Relaxed structures from a DFT study of SiClF3 adsorbed on Mo/Si-terminated tetragonal MoSi2(110)

They can include metastable forms and reference structures, such as a clean host or a free molecule. Learned potentials proposed many of the starting structures, and made any amorphous part.

A slab (ClF3Mo28Si57), relaxed in rev-vdW-DF2 with the first 42 atoms held:
89
Lattice="12.0174 0 0 -6.0044 10.4182 0 0 0 25" pbc="T T F"
Si 10.746 0.245 6
Mo 8.155 0.744 6
Si 5.564 1.243 6
Si 3.021 1.733 6
Mo 0.43 2.232 6
Si 9.857 2.732 6
Si 7.314 3.222 6
Mo 4.723 3.721 6
Si 2.132 4.22 6
Si -0.411 4.71 6
Mo -3.002 5.209 6
Si 6.424 5.708 6
Si 3.881 6.198 6
Mo 1.29 6.697 6
Si -1.301 7.197 6
Si -3.844 7.686 6
Mo 5.583 8.186 6
Si 2.992 8.685 6
Si 0.449 9.175 6
Mo -2.142 9.674 6
Si -4.733 10.173 6
Mo 0 0 8.274
Si 9.426 0.499 8.274
Si 6.884 0.989 8.274
Mo 4.293 1.488 8.274
Si 1.702 1.988 8.274
Si -0.841 2.477 8.274
Mo 8.585 2.977 8.274
Si 5.994 3.476 8.274
Si 3.451 3.966 8.274
Mo 0.86 4.465 8.274
Si -1.731 4.964 8.274
Si 7.744 5.454 8.274
Mo 5.153 5.953 8.274
Si 2.562 6.452 8.274
Si 0.019 6.942 8.274
Mo -2.572 7.441 8.274
Si 6.854 7.941 8.274
Si 4.312 8.431 8.274
Mo 1.721 8.93 8.274
Si -0.871 9.429 8.274
Si -3.413 9.919 8.274
Mo 8.155 0.743 10.517
Mo 0.43 2.233 10.518
Mo 4.723 3.722 10.517
Mo -3.001 5.215 10.522
Mo 1.291 6.698 10.519
Mo 5.583 8.186 10.519
Mo -2.143 9.669 10.522
Si 10.746 0.245 10.569
Si 5.564 1.244 10.568
Si 3.022 1.734 10.569
Si 9.857 2.731 10.568
Si 7.313 3.221 10.568
Si 2.132 4.22 10.57
Si -0.41 4.71 10.567
Si 6.423 5.708 10.567
Si 3.88 6.198 10.57
Si -1.3 7.197 10.572
Si -3.844 7.687 10.572
Si 2.992 8.685 10.57
Si 0.45 9.175 10.569
Si -4.734 10.174 10.569
Mo 0 0.002 12.722
Mo 4.293 1.487 12.72
Mo 8.585 2.977 12.719
Mo 0.861 4.464 12.721
Mo 5.152 5.952 12.721
Mo -2.573 7.44 12.737
Mo 1.721 8.932 12.722
Si 9.402 0.502 12.826
Si 6.908 0.989 12.828
Si 1.677 1.989 12.827
Si -0.817 2.476 12.829
Si 5.969 3.476 12.83
Si 3.477 3.963 12.826
Si -1.753 4.953 12.814
Si 7.761 5.442 12.814
Si 2.538 6.454 12.829
Si 0.051 6.94 12.825
Si 6.822 7.944 12.825
Si 4.335 8.43 12.828
Si -0.89 9.44 12.821
Si -3.39 9.928 12.821
F -2.572 7.467 15.416
F -1.677 5.225 16.312
F 7.805 5.691 16.303
Si -2.786 6.328 16.511
Cl -2.642 7.151 18.339

A slab (ClF3Mo28Si57), relaxed in rev-vdW-DF2 with the first 42 atoms held:
89
Lattice="12.0174 0 0 -6.0044 10.4182 0 0 0 25" pbc="T T F"
Si 10.746 0.245 6
Mo 8.155 0.744 6
Si 5.564 1.243 6
Si 3.021 1.733 6
Mo 0.43 2.232 6
Si 9.857 2.732 6
Si 7.314 3.222 6
Mo 4.723 3.721 6
Si 2.132 4.22 6
Si -0.411 4.71 6
Mo -3.002 5.209 6
Si 6.424 5.708 6
Si 3.881 6.198 6
Mo 1.29 6.697 6
Si -1.301 7.197 6
Si -3.844 7.686 6
Mo 5.583 8.186 6
Si 2.992 8.685 6
Si 0.449 9.175 6
Mo -2.142 9.674 6
Si -4.733 10.173 6
Mo 0 0 8.274
Si 9.426 0.499 8.274
Si 6.884 0.989 8.274
Mo 4.293 1.488 8.274
Si 1.702 1.988 8.274
Si -0.841 2.477 8.274
Mo 8.585 2.977 8.274
Si 5.994 3.476 8.274
Si 3.451 3.966 8.274
Mo 0.86 4.465 8.274
Si -1.731 4.964 8.274
Si 7.744 5.454 8.274
Mo 5.153 5.953 8.274
Si 2.562 6.452 8.274
Si 0.019 6.942 8.274
Mo -2.572 7.441 8.274
Si 6.854 7.941 8.274
Si 4.312 8.431 8.274
Mo 1.721 8.93 8.274
Si -0.871 9.429 8.274
Si -3.413 9.919 8.274
Mo 8.155 0.744 10.516
Mo 0.431 2.233 10.515
Mo 4.725 3.73 10.528
Mo -3.002 5.209 10.518
Mo 1.289 6.697 10.518
Mo 5.581 8.176 10.526
Mo -2.143 9.673 10.516
Si 10.746 0.246 10.567
Si 5.564 1.242 10.568
Si 3.021 1.732 10.568
Si 9.857 2.73 10.569
Si 7.316 3.221 10.568
Si 2.13 4.22 10.568
Si -0.412 4.709 10.569
Si 6.427 5.708 10.574
Si 3.879 6.198 10.575
Si -1.3 7.197 10.57
Si -3.841 7.686 10.567
Si 2.99 8.685 10.567
Si 0.448 9.176 10.569
Si -4.732 10.175 10.567
Mo 0 0 12.716
Mo 4.292 1.488 12.719
Mo 8.585 2.973 12.722
Mo 0.859 4.461 12.722
Mo -2.571 7.444 12.721
Mo 1.719 8.932 12.721
Si 9.403 0.5 12.827
Si 6.907 0.986 12.826
Si 1.676 1.986 12.828
Si -0.818 2.474 12.823
Si 5.974 3.457 12.818
Si 3.465 3.946 12.817
Si -1.753 4.965 12.829
Si 7.783 5.45 12.824
Mo 5.154 5.957 12.755
Si 2.523 6.456 12.823
Si 0.042 6.94 12.829
Si 6.839 7.959 12.812
Si 4.333 8.447 12.812
Si -0.895 9.432 12.824
Si -3.388 9.919 12.83
Cl 5.1 5.726 15.512
F 6.902 8.027 16.168
F 4.371 8.554 16.178
Si 5.468 7.473 16.514
F 5.407 7.156 18.058

A slab (ClF3Mo28Si57), relaxed in rev-vdW-DF2 with the first 42 atoms held:
89
Lattice="12.0174 0 0 -6.0044 10.4182 0 0 0 25" pbc="T T F"
Si 10.746 0.245 6
Mo 8.155 0.744 6
Si 5.564 1.243 6
Si 3.021 1.733 6
Mo 0.43 2.232 6
Si 9.857 2.732 6
Si 7.314 3.222 6
Mo 4.723 3.721 6
Si 2.132 4.22 6
Si -0.411 4.71 6
Mo -3.002 5.209 6
Si 6.424 5.708 6
Si 3.881 6.198 6
Mo 1.29 6.697 6
Si -1.301 7.197 6
Si -3.844 7.686 6
Mo 5.583 8.186 6
Si 2.992 8.685 6
Si 0.449 9.175 6
Mo -2.142 9.674 6
Si -4.733 10.173 6
Mo 0 0 8.274
Si 9.426 0.499 8.274
Si 6.884 0.989 8.274
Mo 4.293 1.488 8.274
Si 1.702 1.988 8.274
Si -0.841 2.477 8.274
Mo 8.585 2.977 8.274
Si 5.994 3.476 8.274
Si 3.451 3.966 8.274
Mo 0.86 4.465 8.274
Si -1.731 4.964 8.274
Si 7.744 5.454 8.274
Mo 5.153 5.953 8.274
Si 2.562 6.452 8.274
Si 0.019 6.942 8.274
Mo -2.572 7.441 8.274
Si 6.854 7.941 8.274
Si 4.312 8.431 8.274
Mo 1.721 8.93 8.274
Si -0.871 9.429 8.274
Si -3.413 9.919 8.274
Mo 8.155 0.744 10.516
Mo 0.431 2.234 10.516
Mo 4.725 3.73 10.526
Mo -3.002 5.21 10.519
Mo 1.289 6.697 10.518
Mo 5.581 8.176 10.528
Mo -2.142 9.673 10.515
Si 10.746 0.246 10.568
Si 5.564 1.242 10.567
Si 3.02 1.732 10.567
Si 9.857 2.731 10.569
Si 7.316 3.221 10.567
Si 2.129 4.22 10.567
Si -0.412 4.71 10.57
Si 6.427 5.708 10.575
Si 3.879 6.199 10.574
Si -1.3 7.198 10.57
Si -3.842 7.687 10.568
Si 2.99 8.685 10.568
Si 0.448 9.176 10.569
Si -4.733 10.174 10.568
Mo 0 0 12.719
Mo 4.292 1.488 12.716
Mo 8.586 2.974 12.721
Mo 0.859 4.462 12.721
Mo -2.571 7.446 12.722
Mo 1.72 8.933 12.722
Si 9.402 0.502 12.826
Si 6.907 0.988 12.828
Si 1.676 1.988 12.83
Si -0.817 2.475 12.824
Si 5.973 3.459 12.813
Si 3.466 3.947 12.812
Si -1.754 4.966 12.829
Si 7.782 5.45 12.824
Mo 5.152 5.949 12.755
Si 2.523 6.457 12.823
Si 0.041 6.941 12.829
Si 6.841 7.96 12.817
Si 4.332 8.449 12.818
Si -0.894 9.432 12.823
Si -3.388 9.92 12.828
Cl 5.201 6.184 15.509
F 5.902 3.35 16.183
F 3.375 3.898 16.159
Si 4.812 4.441 16.512
F 4.867 4.76 18.055

A slab (ClF3Mo28Si57), relaxed in rev-vdW-DF2 with the first 42 atoms held:
89
Lattice="12.0174 0 0 -6.0044 10.4182 0 0 0 25" pbc="T T F"
Si 10.746 0.245 6
Mo 8.155 0.744 6
Si 5.564 1.243 6
Si 3.021 1.733 6
Mo 0.43 2.232 6
Si 9.857 2.732 6
Si 7.314 3.222 6
Mo 4.723 3.721 6
Si 2.132 4.22 6
Si -0.411 4.71 6
Mo -3.002 5.209 6
Si 6.424 5.708 6
Si 3.881 6.198 6
Mo 1.29 6.697 6
Si -1.301 7.197 6
Si -3.844 7.686 6
Mo 5.583 8.186 6
Si 2.992 8.685 6
Si 0.449 9.175 6
Mo -2.142 9.674 6
Si -4.733 10.173 6
Mo 0 0 8.274
Si 9.426 0.499 8.274
Si 6.884 0.989 8.274
Mo 4.293 1.488 8.274
Si 1.702 1.988 8.274
Si -0.841 2.477 8.274
Mo 8.585 2.977 8.274
Si 5.994 3.476 8.274
Si 3.451 3.966 8.274
Mo 0.86 4.465 8.274
Si -1.731 4.964 8.274
Si 7.744 5.454 8.274
Mo 5.153 5.953 8.274
Si 2.562 6.452 8.274
Si 0.019 6.942 8.274
Mo -2.572 7.441 8.274
Si 6.854 7.941 8.274
Si 4.312 8.431 8.274
Mo 1.721 8.93 8.274
Si -0.871 9.429 8.274
Si -3.413 9.919 8.274
Mo 8.153 0.735 10.528
Mo 0.43 2.231 10.515
Mo 4.722 3.721 10.516
Mo -3.002 5.21 10.516
Mo 1.292 6.707 10.526
Mo 5.584 8.186 10.518
Mo -2.143 9.674 10.518
Si 10.748 0.245 10.568
Si 5.562 1.244 10.568
Si 3.02 1.734 10.569
Si 9.857 2.733 10.568
Si 7.314 3.222 10.568
Si 2.132 4.218 10.567
Si -0.412 4.708 10.567
Si 6.425 5.707 10.569
Si 3.884 6.198 10.567
Si -1.303 7.197 10.567
Si -3.845 7.686 10.57
Si 2.994 8.684 10.574
Si 0.446 9.175 10.574
Si -4.732 10.174 10.57
Mo 0.001 0.004 12.722
Mo 4.292 1.492 12.722
Mo 8.585 2.976 12.719
Mo 0.86 4.465 12.716
Mo 5.154 5.951 12.721
Mo -2.574 7.439 12.721
Si 9.412 0.519 12.817
Si 6.904 1.008 12.818
Si 1.678 1.991 12.823
Si -0.816 2.479 12.828
Si 5.97 3.478 12.826
Si 3.474 3.965 12.828
Si -1.756 4.964 12.83
Si 7.768 5.451 12.824
Si 2.54 6.435 12.813
Si 0.034 6.923 12.812
Si 6.831 7.943 12.829
Si 4.35 8.427 12.823
Mo 1.719 8.926 12.755
Si -0.91 9.433 12.823
Si -3.391 9.918 12.829
Cl 1.768 9.161 15.509
F 2.494 6.333 16.179
F -0.037 6.86 16.161
Si 1.396 7.414 16.511
F 1.452 7.732 18.055

A slab (ClF3Mo28Si57), relaxed in rev-vdW-DF2 with the first 42 atoms held:
89
Lattice="12.0174 0 0 -6.0044 10.4182 0 0 0 25" pbc="T T F"
Si 10.746 0.245 6
Mo 8.155 0.744 6
Si 5.564 1.243 6
Si 3.021 1.733 6
Mo 0.43 2.232 6
Si 9.857 2.732 6
Si 7.314 3.222 6
Mo 4.723 3.721 6
Si 2.132 4.22 6
Si -0.411 4.71 6
Mo -3.002 5.209 6
Si 6.424 5.708 6
Si 3.881 6.198 6
Mo 1.29 6.697 6
Si -1.301 7.197 6
Si -3.844 7.686 6
Mo 5.583 8.186 6
Si 2.992 8.685 6
Si 0.449 9.175 6
Mo -2.142 9.674 6
Si -4.733 10.173 6
Mo 0 0 8.274
Si 9.426 0.499 8.274
Si 6.884 0.989 8.274
Mo 4.293 1.488 8.274
Si 1.702 1.988 8.274
Si -0.841 2.477 8.274
Mo 8.585 2.977 8.274
Si 5.994 3.476 8.274
Si 3.451 3.966 8.274
Mo 0.86 4.465 8.274
Si -1.731 4.964 8.274
Si 7.744 5.454 8.274
Mo 5.153 5.953 8.274
Si 2.562 6.452 8.274
Si 0.019 6.942 8.274
Mo -2.572 7.441 8.274
Si 6.854 7.941 8.274
Si 4.312 8.431 8.274
Mo 1.721 8.93 8.274
Si -0.871 9.429 8.274
Si -3.413 9.919 8.274
Mo 8.155 0.743 10.517
Mo 0.43 2.232 10.518
Mo 4.723 3.722 10.517
Mo -3.001 5.214 10.521
Mo 1.291 6.698 10.519
Mo 5.583 8.185 10.519
Mo -2.143 9.669 10.522
Si 10.746 0.245 10.569
Si 5.564 1.244 10.568
Si 3.022 1.734 10.569
Si 9.857 2.73 10.568
Si 7.313 3.221 10.568
Si 2.133 4.219 10.57
Si -0.409 4.71 10.567
Si 6.423 5.708 10.567
Si 3.881 6.198 10.57
Si -1.3 7.197 10.572
Si -3.844 7.687 10.572
Si 2.993 8.685 10.57
Si 0.45 9.175 10.569
Si -4.734 10.173 10.569
Mo 0.001 0.002 12.722
Mo 4.293 1.487 12.721
Mo 8.585 2.977 12.719
Mo 0.861 4.463 12.721
Mo 5.153 5.952 12.722
Mo -2.572 7.439 12.737
Mo 1.721 8.932 12.722
Si 9.402 0.502 12.826
Si 6.909 0.989 12.828
Si 1.678 1.989 12.827
Si -0.817 2.475 12.829
Si 5.969 3.475 12.83
Si 3.477 3.963 12.826
Si -1.753 4.952 12.812
Si 7.762 5.442 12.815
Si 2.538 6.454 12.829
Si 0.052 6.94 12.824
Si 6.823 7.943 12.826
Si 4.335 8.429 12.828
Si -0.889 9.44 12.821
Si -3.39 9.928 12.822
F -2.544 7.45 15.423
F -1.596 5.209 16.269
F 7.881 5.643 16.335
Si -2.712 6.296 16.511
Cl -2.524 7.099 18.343
